Relaxed structures from a DFT study of interstitial F at the Σ3 (112)[1-10] symmetric tilt grain boundary in CsCl-type RuAl

They can include metastable forms and reference structures, such as a clean host or a free molecule. Learned potentials proposed many of the starting structures, and made any amorphous part.

A periodic cell (Al88FRu88), relaxed in r2SCAN with the first 24 atoms held:
177
Lattice="8.4373 5.1668 0 -8.4373 5.1668 0 0 0 27.0687" pbc="T T T"
Al 1.055 0.953 0
Ru -3.164 3.517 0
Ru 1.055 3.517 0
Ru 5.273 3.517 0
Al -3.164 6.119 0
Al 1.055 6.119 0
Al 5.273 6.119 0
Ru 1.055 8.684 0
Ru -5.273 5.135 1.256
Ru -1.054 5.135 1.256
Ru 3.164 5.135 1.256
Ru 7.382 5.135 1.256
Al -1.054 2.572 1.362
Al 3.164 2.572 1.362
Al -1.055 7.739 1.362
Al 3.164 7.739 1.362
Al -1.054 2.572 25.707
Al 3.164 2.572 25.707
Al -1.055 7.739 25.707
Al 3.164 7.739 25.707
Ru -5.273 5.135 25.813
Ru -1.054 5.135 25.813
Ru 3.164 5.135 25.813
Ru 7.382 5.135 25.813
Ru 1.054 1.679 2.45
Al -3.165 4.268 2.512
Al 1.053 4.267 2.511
Al 5.272 4.268 2.511
Ru -3.165 6.846 2.451
Ru 1.053 6.845 2.451
Ru 5.272 6.847 2.451
Al 1.053 9.433 2.507
Al -1.058 0.877 3.736
Ru -5.275 3.454 3.729
Ru -1.056 3.454 3.731
Ru 3.163 3.455 3.731
Al -5.273 6.043 3.737
Al -1.057 6.043 3.738
Al 3.163 6.044 3.738
Ru -1.056 8.62 3.73
Al -3.167 2.572 4.91
Al 1.054 2.57 4.907
Ru -7.384 5.159 4.91
Ru -3.164 5.163 4.921
Ru 1.054 5.162 4.92
Ru 5.272 5.163 4.921
Al -3.164 7.739 4.91
Al 1.054 7.736 4.907
Ru -1.059 1.741 6.152
Al -5.274 4.325 6.153
Al -1.054 4.326 6.159
Al 3.164 4.325 6.159
Ru -5.271 6.907 6.152
Ru -1.054 6.907 6.158
Ru 3.162 6.907 6.158
Al -1.054 9.492 6.154
Al 1.055 0.841 7.319
Ru -3.167 3.439 7.349
Ru 1.055 3.429 7.344
Ru 5.278 3.439 7.349
Al -3.165 6.022 7.349
Al 1.054 6.012 7.35
Ru 1.055 8.595 7.343
Al 5.275 6.021 7.35
Al -1.063 2.606 8.589
Al 3.174 2.607 8.588
Ru -5.277 5.182 8.579
Ru -1.063 5.18 8.588
Ru 3.173 5.181 8.588
Ru 7.387 5.181 8.579
Al -1.054 7.77 8.598
Al 3.166 7.771 8.599
Ru 1.055 1.698 9.734
Al 1.056 4.332 9.732
Al -3.186 4.31 9.767
Al 5.299 4.31 9.767
Ru -3.162 6.896 9.782
Ru 1.056 6.893 9.779
Ru 5.273 6.896 9.783
Al 1.056 9.453 9.757
Al -1.047 0.904 10.996
Al -5.279 6.073 10.996
Al -1.056 6.075 11.007
Al 3.167 6.076 11.006
Ru -5.28 3.493 11.062
Ru -1.101 3.498 11.055
Ru 3.213 3.5 11.054
Ru -1.046 8.659 11.062
Al 1.058 2.762 11.853
Al -3.194 2.603 12.164
Ru -7.383 5.114 12.248
Al -3.134 7.769 12.164
Al 1.055 7.758 12.165
Ru -3.173 5.212 12.263
Ru 1.054 5.229 12.273
Ru 5.28 5.211 12.264
Ru -1.188 1.62 13.533
F 1.044 2.226 13.535
Al -5.258 4.196 13.533
Al -1.105 4.26 13.534
Al 3.208 4.258 13.533
Ru -5.145 6.785 13.534
Ru -1.052 6.825 13.534
Ru 3.157 6.825 13.534
Al -1.073 9.363 13.533
Ru -7.385 5.118 14.819
Ru -3.175 5.216 14.803
Ru 1.053 5.233 14.794
Ru 5.278 5.215 14.803
Al -3.194 2.607 14.903
Al -3.134 7.773 14.902
Al 1.055 7.763 14.901
Al 1.058 2.767 15.214
Ru -5.28 3.496 16.004
Ru -1.101 3.501 16.011
Ru 3.214 3.503 16.012
Ru -1.046 8.662 16.003
Al -1.049 0.908 16.072
Al -5.28 6.075 16.073
Al -1.057 6.077 16.062
Al 3.165 6.079 16.062
Ru 1.054 1.701 17.333
Al -3.185 4.313 17.3
Al 1.057 4.336 17.335
Al 5.3 4.313 17.3
Ru -3.163 6.899 17.284
Ru 1.055 6.897 17.288
Ru 5.272 6.9 17.284
Al 1.057 9.456 17.31
Al -1.064 2.609 18.479
Al 3.172 2.61 18.479
Ru -5.276 5.184 18.488
Ru -1.062 5.183 18.48
Ru 3.174 5.184 18.48
Ru 7.388 5.184 18.488
Al -1.055 7.773 18.469
Al 3.164 7.774 18.469
Al 1.056 0.843 19.748
Ru -3.169 3.441 19.719
Ru 1.054 3.43 19.723
Ru 5.276 3.44 19.718
Al -3.164 6.023 19.718
Al 1.056 6.014 19.718
Al 5.276 6.023 19.718
Ru 1.054 8.597 19.724
Ru -1.057 1.742 20.917
Al -5.276 4.327 20.915
Al -1.055 4.327 20.91
Al 3.162 4.327 20.909
Ru -5.27 6.909 20.917
Ru -1.053 6.908 20.91
Ru 3.164 6.909 20.911
Al -1.055 9.493 20.914
Ru -3.165 5.163 22.147
Ru 1.053 5.162 22.149
Ru 5.271 5.163 22.147
Al -3.166 2.572 22.158
Al 1.055 2.571 22.161
Ru -7.385 5.16 22.158
Al -3.162 7.739 22.158
Al 1.055 7.736 22.161
Al -1.059 0.876 23.332
Ru -5.274 3.454 23.34
Ru -1.056 3.454 23.338
Ru 3.164 3.455 23.338
Al -5.274 6.043 23.332
Al -1.057 6.043 23.33
Al 3.161 6.044 23.33
Ru -1.055 8.62 23.339
Ru 1.053 1.678 24.619
Al -3.164 4.268 24.557
Al 1.054 4.267 24.557
Al 5.273 4.268 24.557
Ru -3.165 6.846 24.618
Ru 1.053 6.845 24.619
Ru 5.271 6.846 24.619
Al 1.054 9.433 24.561

A periodic cell (Al88FRu88), relaxed in r2SCAN with the first 24 atoms held:
177
Lattice="8.4373 5.1668 0 -8.4373 5.1668 0 0 0 27.0687" pbc="T T T"
Al 1.055 0.953 0
Ru -3.164 3.517 0
Ru 1.055 3.517 0
Ru 5.273 3.517 0
Al -3.164 6.119 0
Al 1.055 6.119 0
Al 5.273 6.119 0
Ru 1.055 8.684 0
Ru -5.273 5.135 1.256
Ru -1.054 5.135 1.256
Ru 3.164 5.135 1.256
Ru 7.382 5.135 1.256
Al -1.054 2.572 1.362
Al 3.164 2.572 1.362
Al -1.055 7.739 1.362
Al 3.164 7.739 1.362
Al -1.054 2.572 25.707
Al 3.164 2.572 25.707
Al -1.055 7.739 25.707
Al 3.164 7.739 25.707
Ru -5.273 5.135 25.813
Ru -1.054 5.135 25.813
Ru 3.164 5.135 25.813
Ru 7.382 5.135 25.813
Ru 1.058 1.68 2.45
Ru 1.057 6.844 2.447
Al -3.161 4.267 2.51
Al 1.058 4.266 2.51
Al 5.274 4.268 2.507
Ru -3.161 6.846 2.45
Ru 5.276 6.847 2.451
Al 1.058 9.433 2.504
Al -1.049 0.875 3.733
Ru -5.267 3.453 3.728
Ru -1.047 3.454 3.732
Ru 3.172 3.453 3.732
Al -5.264 6.041 3.735
Al -1.047 6.041 3.737
Al 3.168 6.042 3.735
Ru -1.049 8.617 3.719
Al -3.156 2.573 4.911
Al 1.067 2.567 4.911
Ru -7.37 5.157 4.906
Ru -3.15 5.161 4.919
Ru 1.065 5.154 4.922
Ru 5.28 5.163 4.912
Al -3.149 7.738 4.909
Al 1.06 7.729 4.893
Ru -1.042 1.738 6.148
Al -1.041 9.483 6.123
Al -5.255 4.327 6.152
Al -1.04 4.322 6.164
Al 3.181 4.323 6.162
Ru -5.251 6.905 6.15
Ru -1.039 6.897 6.158
Ru 3.173 6.906 6.15
Al 1.087 0.843 7.319
Ru 5.305 3.44 7.346
Al 5.28 6.027 7.338
Ru 1.072 8.586 7.317
Ru -3.152 3.439 7.353
Ru 1.076 3.429 7.35
Al -3.143 6.017 7.351
Al 1.072 6.005 7.351
Ru 7.401 5.174 8.525
Al -1.038 2.599 8.585
Al 3.206 2.606 8.577
Ru -5.248 5.17 8.588
Ru -1.033 5.176 8.594
Ru 3.194 5.186 8.59
Al -1.018 7.765 8.593
Al 3.166 7.77 8.589
Ru 1.106 1.711 9.734
Al 1.038 9.445 9.672
Al -3.157 4.322 9.782
Al 1.095 4.297 9.769
Al 5.327 4.315 9.769
Ru -3.112 6.908 9.771
Ru 1.078 6.874 9.783
Ru 5.261 6.919 9.778
Al -1.153 0.845 10.835
Ru -1.058 3.543 11.019
Ru 3.253 3.53 11.028
Al -5.183 6.144 10.969
Al -1.047 6.075 11.021
Al 3.176 6.081 11.029
Ru -5.296 3.517 11.101
Ru -0.992 8.664 11.087
Al 1.259 2.688 12.1
F -0.047 1.367 12.245
Al -3.174 2.606 12.177
Ru -7.093 4.904 12.182
Al 1.025 7.606 12.198
Al -3.129 7.769 12.169
Ru 1.051 5.14 12.274
Ru -3.163 5.202 12.271
Ru 5.296 5.22 12.292
Ru -5.283 6.83 13.523
Al -1.078 4.237 13.551
Al 3.188 4.242 13.55
Ru -1.085 6.801 13.558
Ru 3.151 6.824 13.553
Al -1.084 9.336 13.558
Al -5.179 4.223 13.651
Ru -1.295 1.663 13.864
Ru -7.428 5.225 14.758
Ru -3.153 5.236 14.842
Ru 1.034 5.209 14.82
Al 1.048 2.617 14.923
Ru 5.241 5.237 14.869
Al -3.196 7.797 14.899
Al 1.029 7.785 14.905
Al -3.282 2.669 14.977
Ru -1.092 3.49 16.03
Ru 3.143 3.505 16.016
Al -5.305 6.083 16.048
Ru -1.086 8.653 16.013
Ru -5.332 3.506 16.054
Al -1.062 6.076 16.087
Al 3.125 6.083 16.076
Al -1.06 0.876 16.195
Ru 1.046 1.737 17.303
Al -3.192 4.314 17.311
Al 1.029 4.311 17.297
Al 5.256 4.304 17.314
Ru -3.192 6.896 17.286
Ru 1.03 6.903 17.295
Ru 5.232 6.899 17.324
Al 1.008 9.494 17.28
Al -1.075 2.607 18.489
Al 3.15 2.611 18.481
Ru -5.302 5.189 18.48
Ru -1.075 5.182 18.493
Ru 3.141 5.183 18.487
Ru 7.358 5.174 18.528
Al -1.083 7.769 18.474
Al 3.134 7.776 18.498
Al 1.04 0.86 19.73
Ru -3.183 3.445 19.728
Ru 1.037 3.443 19.719
Ru 5.255 3.44 19.728
Al -3.185 6.025 19.718
Al 1.037 6.025 19.722
Al 5.247 6.025 19.737
Ru 1.028 8.612 19.717
Ru -1.071 1.742 20.922
Al -5.294 4.33 20.912
Al -1.068 4.327 20.918
Al 3.146 4.33 20.915
Ru -5.286 6.912 20.919
Ru -1.071 6.908 20.916
Ru 3.145 6.912 20.924
Al -1.072 9.489 20.936
Ru -3.177 5.165 22.149
Al -3.176 2.574 22.164
Al 1.043 2.576 22.16
Ru -7.395 5.167 22.154
Ru 1.041 5.167 22.151
Ru 5.257 5.166 22.157
Al -3.173 7.74 22.164
Al 1.04 7.744 22.158
Al -1.066 0.878 23.336
Ru -5.283 3.456 23.339
Ru -1.063 3.456 23.342
Ru 3.156 3.455 23.34
Al -5.283 6.044 23.334
Al -1.066 6.044 23.333
Al 3.152 6.044 23.337
Ru -1.063 8.621 23.347
Ru 1.049 1.681 24.619
Al -3.169 4.269 24.558
Al 1.051 4.269 24.558
Al 5.268 4.269 24.56
Ru -3.169 6.846 24.62
Ru 1.048 6.847 24.619
Ru 5.268 6.848 24.621
Al 1.051 9.436 24.56

A periodic cell (Al88FRu88), relaxed in r2SCAN with the first 24 atoms held:
177
Lattice="8.4373 5.1668 0 -8.4373 5.1668 0 0 0 27.0687" pbc="T T T"
Al 1.055 0.953 0
Ru -3.164 3.517 0
Ru 1.055 3.517 0
Ru 5.273 3.517 0
Al -3.164 6.119 0
Al 1.055 6.119 0
Al 5.273 6.119 0
Ru 1.055 8.684 0
Ru -5.273 5.135 1.256
Ru -1.054 5.135 1.256
Ru 3.164 5.135 1.256
Ru 7.382 5.135 1.256
Al -1.054 2.572 1.362
Al 3.164 2.572 1.362
Al -1.055 7.739 1.362
Al 3.164 7.739 1.362
Al -1.054 2.572 25.707
Al 3.164 2.572 25.707
Al -1.055 7.739 25.707
Al 3.164 7.739 25.707
Ru -5.273 5.135 25.813
Ru -1.054 5.135 25.813
Ru 3.164 5.135 25.813
Ru 7.382 5.135 25.813
Ru 1.058 1.684 2.45
Ru -3.162 6.849 2.441
Ru 1.056 6.851 2.449
Al -3.16 4.272 2.512
Al 1.055 4.273 2.51
Al 5.274 4.273 2.503
Ru 5.276 6.853 2.45
Al 1.06 9.439 2.507
Al -1.047 0.884 3.734
Ru -5.266 3.463 3.731
Ru -1.048 3.459 3.734
Ru 3.168 3.465 3.722
Al -1.051 6.047 3.733
Al -5.264 6.053 3.734
Al 3.164 6.054 3.733
Ru -1.046 8.627 3.714
Al -3.157 2.587 4.918
Al 1.07 2.586 4.913
Ru -7.366 5.177 4.911
Ru -3.154 5.165 4.924
Ru 1.06 5.176 4.919
Ru 5.279 5.176 4.901
Al -3.151 7.739 4.871
Al 1.06 7.753 4.907
Ru -1.04 1.76 6.149
Al 3.171 4.348 6.144
Ru -5.244 6.922 6.148
Ru -1.043 6.915 6.145
Al -1.032 9.506 6.116
Al -5.255 4.341 6.165
Al -1.049 4.339 6.166
Ru 3.169 6.927 6.151
Al 1.097 0.886 7.328
Ru 5.295 3.432 7.275
Ru 1.081 3.473 7.348
Al 5.287 6.013 7.313
Ru 1.063 8.627 7.345
Ru -3.155 3.439 7.383
Al -3.141 6.019 7.356
Al 1.061 6.047 7.353
Ru 7.443 5.203 8.514
Al -0.993 2.634 8.588
Al 3.199 2.633 8.581
Ru -5.247 5.208 8.593
Ru -1.035 5.199 8.596
Ru 3.178 5.226 8.58
Al -1.054 7.785 8.569
Al 3.137 7.807 8.597
Al 5.201 4.198 9.573
Ru 5.27 7.002 9.695
Ru 1.141 1.783 9.759
Al 1.089 4.346 9.789
Al -3.15 4.356 9.802
Ru -3.137 6.913 9.802
Ru 1.034 6.928 9.793
Al 1.096 9.519 9.768
F 6.044 5.21 10.889
Al -0.812 1.049 10.977
Al -5.25 6.104 11.021
Al -1.051 6.07 11.032
Al 3.092 6.124 10.974
Ru -5.269 3.516 11.081
Ru -1.035 3.511 11.062
Ru 3.212 3.563 11.124
Ru -0.952 8.598 11.05
Al 1.082 2.627 12.182
Al -3.147 2.707 12.162
Al -3.159 7.769 12.198
Al 1.071 7.772 12.204
Ru -7.371 5.212 12.268
Ru -3.171 5.236 12.295
Ru 1.034 5.218 12.285
Ru 5.014 5.328 12.669
Ru -1.085 1.634 13.532
Al -1.067 4.222 13.54
Al -5.279 4.22 13.555
Al 3.004 4.155 13.632
Ru -5.287 6.804 13.554
Ru -1.076 6.831 13.561
Ru 3.122 6.811 13.579
Al -1.009 9.379 13.567
Ru -7.392 5.189 14.815
Ru -3.179 5.162 14.827
Ru 0.997 5.197 14.839
Al -3.163 2.573 14.903
Al 1.023 2.574 14.921
Al -3.191 7.702 14.931
Al 1.014 7.759 14.941
Ru 5.224 5.148 14.971
Ru -5.288 3.457 16.006
Ru -1.074 3.481 16.014
Ru 3.153 3.464 16.045
Ru -1.105 8.66 16.021
Al -1.037 0.902 16.078
Al -5.291 6.04 16.069
Al 3.086 6.05 16.113
Al -1.092 6.066 16.078
Ru 1.045 1.706 17.302
Al -3.185 4.266 17.307
Al 1.036 4.283 17.304
Ru -3.191 6.85 17.309
Ru 5.25 6.845 17.277
Ru 1.016 6.878 17.311
Al 1.036 9.45 17.292
Al 5.246 4.241 17.398
Al -1.078 2.583 18.471
Al 3.147 2.58 18.497
Ru -5.293 5.156 18.485
Ru -1.075 5.159 18.488
Ru 3.135 5.16 18.509
Ru 7.372 5.163 18.492
Al 3.148 7.75 18.473
Al -1.085 7.755 18.487
Al 1.042 0.834 19.727
Ru -3.18 3.41 19.721
Ru 1.033 3.419 19.723
Al -3.181 5.991 19.731
Al 1.032 6.002 19.733
Al 5.26 5.999 19.723
Ru 1.039 8.587 19.72
Ru 5.255 3.409 19.759
Ru -1.067 1.728 20.916
Al -5.287 4.311 20.913
Al -1.071 4.312 20.915
Al 3.142 4.31 20.927
Ru -5.286 6.89 20.925
Ru -1.07 6.894 20.922
Ru 3.152 6.894 20.916
Al -1.064 9.481 20.917
Al -3.173 2.558 22.163
Al 1.044 2.56 22.162
Ru -3.176 5.148 22.155
Ru -7.393 5.15 22.154
Ru 1.04 5.151 22.156
Ru 5.262 5.151 22.153
Al -3.175 7.721 22.18
Al 1.044 7.727 22.159
Al -1.064 0.869 23.333
Ru -5.281 3.446 23.339
Ru -1.063 3.446 23.34
Ru 3.154 3.446 23.345
Al -5.283 6.034 23.337
Al -1.065 6.035 23.336
Al 3.154 6.035 23.334
Ru -1.061 8.614 23.342
Ru 1.049 1.674 24.619
Al -3.168 4.262 24.56
Al 1.049 4.262 24.561
Al 5.269 4.263 24.56
Ru -3.169 6.84 24.623
Ru 1.05 6.841 24.619
Ru 5.268 6.841 24.62
Al 1.051 9.429 24.56

A periodic cell (Al88FRu88), relaxed in r2SCAN with the first 24 atoms held:
177
Lattice="8.4373 5.1668 0 -8.4373 5.1668 0 0 0 27.0687" pbc="T T T"
Al 1.055 0.953 0
Ru -3.164 3.517 0
Ru 1.055 3.517 0
Ru 5.273 3.517 0
Al -3.164 6.119 0
Al 1.055 6.119 0
Al 5.273 6.119 0
Ru 1.055 8.684 0
Ru -5.273 5.135 1.256
Ru -1.054 5.135 1.256
Ru 3.164 5.135 1.256
Ru 7.382 5.135 1.256
Al -1.054 2.572 1.362
Al 3.164 2.572 1.362
Al -1.055 7.739 1.362
Al 3.164 7.739 1.362
Al -1.054 2.572 25.707
Al 3.164 2.572 25.707
Al -1.055 7.739 25.707
Al 3.164 7.739 25.707
Ru -5.273 5.135 25.813
Ru -1.054 5.135 25.813
Ru 3.164 5.135 25.813
Ru 7.382 5.135 25.813
Ru 1.053 6.847 2.446
Ru 1.054 1.681 2.453
Al -3.164 4.268 2.511
Al 1.053 4.268 2.511
Al 5.27 4.268 2.509
Ru -3.167 6.847 2.451
Ru 5.272 6.847 2.452
Al 1.054 9.438 2.513
Al -1.056 0.876 3.739
Ru -5.273 3.456 3.728
Ru -1.054 3.453 3.733
Ru 3.162 3.454 3.732
Al -5.275 6.044 3.741
Al -1.054 6.041 3.732
Al 3.16 6.044 3.735
Ru -1.058 8.62 3.721
Al -3.164 2.575 4.915
Al 1.054 2.572 4.92
Ru -7.381 5.165 4.924
Ru -3.159 5.164 4.917
Ru 1.054 5.158 4.921
Ru 5.267 5.164 4.915
Al -3.164 7.739 4.908
Al 1.052 7.734 4.891
Al -5.261 4.33 6.15
Ru -1.053 6.9 6.143
Ru 3.159 6.908 6.148
Al -1.062 9.486 6.131
Ru -1.057 1.736 6.159
Al -1.05 4.321 6.163
Al 3.159 4.325 6.161
Ru -5.27 6.908 6.162
Ru 5.273 3.441 7.344
Al -3.154 6.02 7.347
Al 1.05 6.019 7.349
Al 5.256 6.024 7.34
Ru 1.059 8.606 7.311
Al 1.059 0.862 7.367
Ru -3.162 3.442 7.361
Ru 1.059 3.433 7.37
Al -1.046 2.613 8.592
Al 3.171 2.609 8.602
Ru -5.259 5.186 8.579
Ru -1.044 5.177 8.595
Ru 3.148 5.187 8.588
Ru 7.366 5.17 8.551
Al -1.019 7.766 8.556
Al 3.137 7.79 8.573
Al 1.019 9.453 9.679
Ru 1.073 1.696 9.85
Al -3.157 4.329 9.789
Al 1.053 4.291 9.793
Al 5.258 4.339 9.752
Ru -3.09 6.926 9.756
Ru 1.068 6.896 9.789
Ru 5.201 6.936 9.764
Al -1.19 1.005 10.795
Al -5.104 6.19 10.908
Al -1.035 6.042 11.023
Al 3.133 6.091 11.017
Ru -1.11 8.589 11.01
Ru -5.316 3.541 11.099
Ru -1.056 3.476 11.098
Ru 3.179 3.529 11.069
Al -3.184 2.601 12.171
Al 1.079 2.644 12.186
Ru -6.894 5.13 12.175
Al 1.011 7.683 12.199
Al -3.17 7.757 12.197
Ru -3.141 5.203 12.266
Ru 1.065 5.189 12.285
Ru 5.171 5.19 12.252
F 7.907 5.308 12.297
Ru -5.281 6.791 13.537
Al 3.144 4.206 13.568
Al -1.065 4.289 13.563
Ru 3.164 6.817 13.555
Ru -1.07 6.852 13.552
Ru -1.107 1.794 13.651
Al -5.121 4.169 13.68
Al -1.188 9.316 13.705
Ru -7.353 5.211 14.762
Ru 1.056 5.217 14.823
Ru 5.251 5.215 14.813
Al -3.162 2.615 14.931
Al 1.059 2.611 14.922
Ru -3.14 5.234 14.853
Al -3.185 7.773 14.93
Al 1.056 7.782 14.918
Ru -1.052 3.489 16.017
Ru 3.157 3.483 16.014
Al -1.046 0.878 16.08
Ru -5.27 3.47 16.055
Al -5.278 6.06 16.066
Al -1.041 6.064 16.083
Al 3.157 6.064 16.078
Ru -1.056 8.634 16.055
Ru 1.056 1.719 17.287
Al -3.156 4.299 17.304
Al 1.053 4.3 17.3
Al 5.27 4.302 17.292
Ru -3.167 6.885 17.302
Ru 1.056 6.89 17.3
Ru 5.275 6.884 17.298
Al 1.055 9.479 17.275
Al -1.052 2.6 18.474
Al 3.16 2.599 18.476
Ru -5.274 5.175 18.485
Ru -1.052 5.176 18.492
Ru 3.164 5.173 18.488
Ru 7.382 5.175 18.492
Al -1.058 7.763 18.492
Al 3.166 7.761 18.493
Al 1.055 0.853 19.718
Ru -3.162 3.435 19.722
Ru 1.053 3.434 19.718
Ru 5.269 3.436 19.721
Al -3.164 6.016 19.725
Al 1.057 6.018 19.726
Al 5.272 6.017 19.723
Ru 1.052 8.606 19.715
Ru -1.055 1.738 20.915
Al -5.276 4.322 20.913
Al -1.054 4.323 20.916
Al 3.16 4.323 20.915
Ru -5.273 6.905 20.915
Ru -1.054 6.906 20.921
Ru 3.164 6.905 20.921
Al -1.058 9.489 20.916
Ru -7.384 5.163 22.148
Al -3.164 2.571 22.16
Al 1.055 2.572 22.158
Ru -3.166 5.161 22.15
Ru 1.053 5.163 22.152
Ru 5.271 5.162 22.151
Al -3.165 7.737 22.159
Al 1.054 7.74 22.157
Al -1.057 0.874 23.332
Ru -5.274 3.453 23.339
Ru -1.055 3.452 23.34
Ru 3.163 3.452 23.339
Al -5.276 6.041 23.332
Al -1.058 6.041 23.334
Al 3.161 6.041 23.335
Ru -1.055 8.619 23.34
Ru 1.053 1.678 24.617
Al -3.164 4.267 24.558
Al 1.054 4.267 24.559
Al 5.272 4.267 24.558
Ru -3.166 6.845 24.618
Ru 1.052 6.846 24.618
Ru 5.272 6.845 24.618
Al 1.054 9.434 24.557

A slab (Al88FRu88, net moment 9.2 μB), relaxed in r2SCAN with the first 24 atoms held:
177
Lattice="8.4373 5.1668 0 -8.4373 5.1668 0 0 0 38.54" pbc="T T F"
Al -1.054 2.571 17.3
Al 3.165 2.571 17.3
Al -1.054 7.738 17.3
Al 3.165 7.738 17.3
Ru -5.272 5.135 17.399
Ru -1.054 5.135 17.399
Ru 3.165 5.136 17.399
Ru 7.383 5.135 17.399
Al 1.055 0.956 18.665
Ru -3.163 3.521 18.657
Ru 1.055 3.522 18.657
Ru 5.274 3.521 18.657
Al -3.163 6.123 18.665
Al 1.055 6.123 18.665
Al 5.274 6.123 18.665
Ru 1.055 8.688 18.657
Ru -5.272 5.139 19.915
Ru -1.054 5.139 19.915
Ru 3.165 5.139 19.915
Ru 7.383 5.139 19.915
Al -1.054 2.576 20.02
Al 3.165 2.576 20.02
Al -1.054 7.743 20.02
Al 3.165 7.743 20.02
F 1.051 1.51 5.092
Al 1.054 2.615 6.437
Al -3.202 2.477 6.504
Ru -7.38 4.96 6.537
Ru -3.127 5.084 6.533
Ru 1.058 5.135 6.509
Ru 5.245 5.084 6.532
Al -3.125 7.644 6.504
Al 1.056 7.606 6.482
Ru -1.089 3.545 7.514
Ru 3.198 3.543 7.515
Ru -5.319 3.558 7.529
Ru -1.008 8.725 7.528
Al -1.118 0.954 7.669
Al -5.205 6.121 7.668
Al -1.04 6.114 7.657
Al 3.156 6.113 7.656
Ru 1.057 1.69 8.761
Al -3.178 4.308 8.901
Al 1.056 4.285 8.873
Al 5.29 4.308 8.9
Ru -3.138 6.905 8.881
Ru 1.057 6.883 8.878
Ru 5.251 6.905 8.882
Al 1.056 9.447 8.958
Al -1.042 2.611 10.005
Al 3.157 2.611 10.005
Al -1.043 7.784 10.038
Al 3.156 7.784 10.039
Ru -5.271 5.193 10.071
Ru -1.051 5.18 10.065
Ru 3.163 5.18 10.066
Ru 7.383 5.193 10.071
Al 1.056 0.862 11.273
Ru -3.159 3.435 11.284
Ru 1.056 3.426 11.265
Ru 5.27 3.434 11.283
Al -3.157 6.02 11.302
Al 1.056 6.012 11.299
Al 5.27 6.019 11.302
Ru 1.055 8.599 11.31
Ru -1.052 1.728 12.472
Al -5.266 4.314 12.496
Al -1.05 4.311 12.491
Al 3.161 4.311 12.491
Ru -5.273 6.896 12.472
Ru -1.052 6.894 12.484
Ru 3.164 6.894 12.484
Al -1.062 9.481 12.496
Al -3.161 2.567 13.732
Al 1.056 2.567 13.726
Ru -7.382 5.159 13.722
Ru -3.162 5.157 13.731
Ru 1.055 5.153 13.725
Ru 5.271 5.158 13.731
Al -3.164 7.734 13.732
Al 1.056 7.73 13.746
Al -1.055 0.874 14.906
Ru -1.054 3.448 14.92
Ru 3.164 3.448 14.92
Ru -5.271 3.45 14.922
Al -5.275 6.041 14.906
Al -1.054 6.04 14.911
Al 3.161 6.04 14.911
Ru -1.056 8.617 14.922
Al -3.163 4.266 16.142
Al 1.055 4.266 16.14
Al 5.272 4.266 16.142
Al 1.055 9.435 16.138
Ru 1.054 1.68 16.203
Ru -3.165 6.847 16.204
Ru 1.054 6.846 16.207
Ru 5.273 6.847 16.204
Ru 1.054 1.69 21.119
Ru -3.165 6.856 21.119
Ru 1.054 6.857 21.119
Ru 5.273 6.856 21.119
Al -3.164 4.277 21.177
Al 1.054 4.277 21.177
Al 5.273 4.277 21.177
Al 1.054 9.444 21.177
Al -1.056 0.877 22.4
Ru -5.273 3.458 22.395
Ru -1.055 3.458 22.395
Ru 3.164 3.458 22.395
Al -5.275 6.044 22.4
Al -1.056 6.044 22.4
Al 3.162 6.044 22.4
Ru -1.055 8.624 22.395
Al -3.164 2.584 23.592
Al 1.055 2.584 23.592
Ru -7.383 5.172 23.595
Ru -3.164 5.172 23.595
Ru 1.054 5.172 23.595
Ru 5.273 5.172 23.595
Al -3.164 7.751 23.592
Al 1.055 7.751 23.592
Ru -1.054 1.735 24.824
Al -5.273 4.318 24.824
Al -1.054 4.318 24.824
Al 3.164 4.319 24.824
Ru -5.272 6.902 24.824
Ru -1.054 6.902 24.824
Ru 3.165 6.902 24.824
Al -1.054 9.485 24.824
Al 1.056 0.861 26.032
Ru -3.163 3.444 26.049
Ru 1.056 3.444 26.049
Ru 5.274 3.444 26.049
Al -3.163 6.028 26.032
Al 1.056 6.028 26.032
Al 5.275 6.028 26.032
Ru 1.056 8.611 26.049
Al -1.053 2.589 27.25
Al 3.165 2.589 27.25
Ru -5.272 5.167 27.255
Ru -1.053 5.167 27.255
Ru 3.165 5.167 27.255
Ru 7.384 5.167 27.255
Al -1.053 7.756 27.25
Al 3.165 7.756 27.25
Ru 1.056 1.743 28.466
Al -3.162 4.339 28.51
Al 1.057 4.339 28.51
Al 5.275 4.339 28.51
Ru -3.163 6.91 28.466
Ru 1.056 6.91 28.466
Ru 5.274 6.91 28.466
Al 1.057 9.506 28.51
Al -1.054 0.86 29.638
Al -5.272 6.027 29.638
Al -1.054 6.027 29.638
Al 3.165 6.027 29.638
Ru -5.272 3.454 29.677
Ru -1.053 3.454 29.677
Ru 3.165 3.454 29.677
Ru -1.053 8.621 29.677
Al -3.162 2.676 30.885
Al 1.057 2.676 30.885
Al -3.162 7.843 30.885
Al 1.057 7.843 30.885
Ru -7.383 5.277 31.016
Ru -3.164 5.277 31.016
Ru 1.054 5.277 31.016
Ru 5.273 5.277 31.016
Ru -1.053 1.644 32.009
Al -5.274 4.206 32.041
Al -1.056 4.206 32.041
Al 3.163 4.206 32.041
Ru -5.272 6.811 32.009
Ru -1.053 6.811 32.009
Ru 3.166 6.811 32.009
Al -1.056 9.373 32.041
